Relaxed crystal structures

Mg2Ge3O8 (P63mc), relaxed in r2SCAN+rVV10:
{"group": "P6_3mc", "cell": {"a": 5.74, "c": 9.27}, "sites": [["Mg", "2b", "1/3", "2/3", 0.93], ["Mg", "2b", "1/3", "2/3", 0.5396], ["Ge", "6c", 0.1629, 0.8371, 0.2569], ["O", "2a", 0, 0, 0.3676], ["O", "2b", "1/3", "2/3", 0.1454], ["O", "6c", 0.4805, 0.5195, 0.3725], ["O", "6c", 0.1608, 0.8392, 0.6562]]}

Ba2ZnGe2S7 (P-421m), relaxed in r2SCAN+rVV10:
{"group": "P-42_1m", "cell": {"a": 9.921, "c": 6.53}, "sites": [["Ba", "4e", 0.16, 0.66, 0.4847], ["Zn", "2a", 0, 0, 0], ["Ge", "4e", 0.3521, 0.8521, 0.0494], ["S", "2c", 0, 0.5, 0.811], ["S", "4e", 0.357, 0.857, 0.7202], ["S", "8f", 0.0758, 0.1698, 0.7822]]}
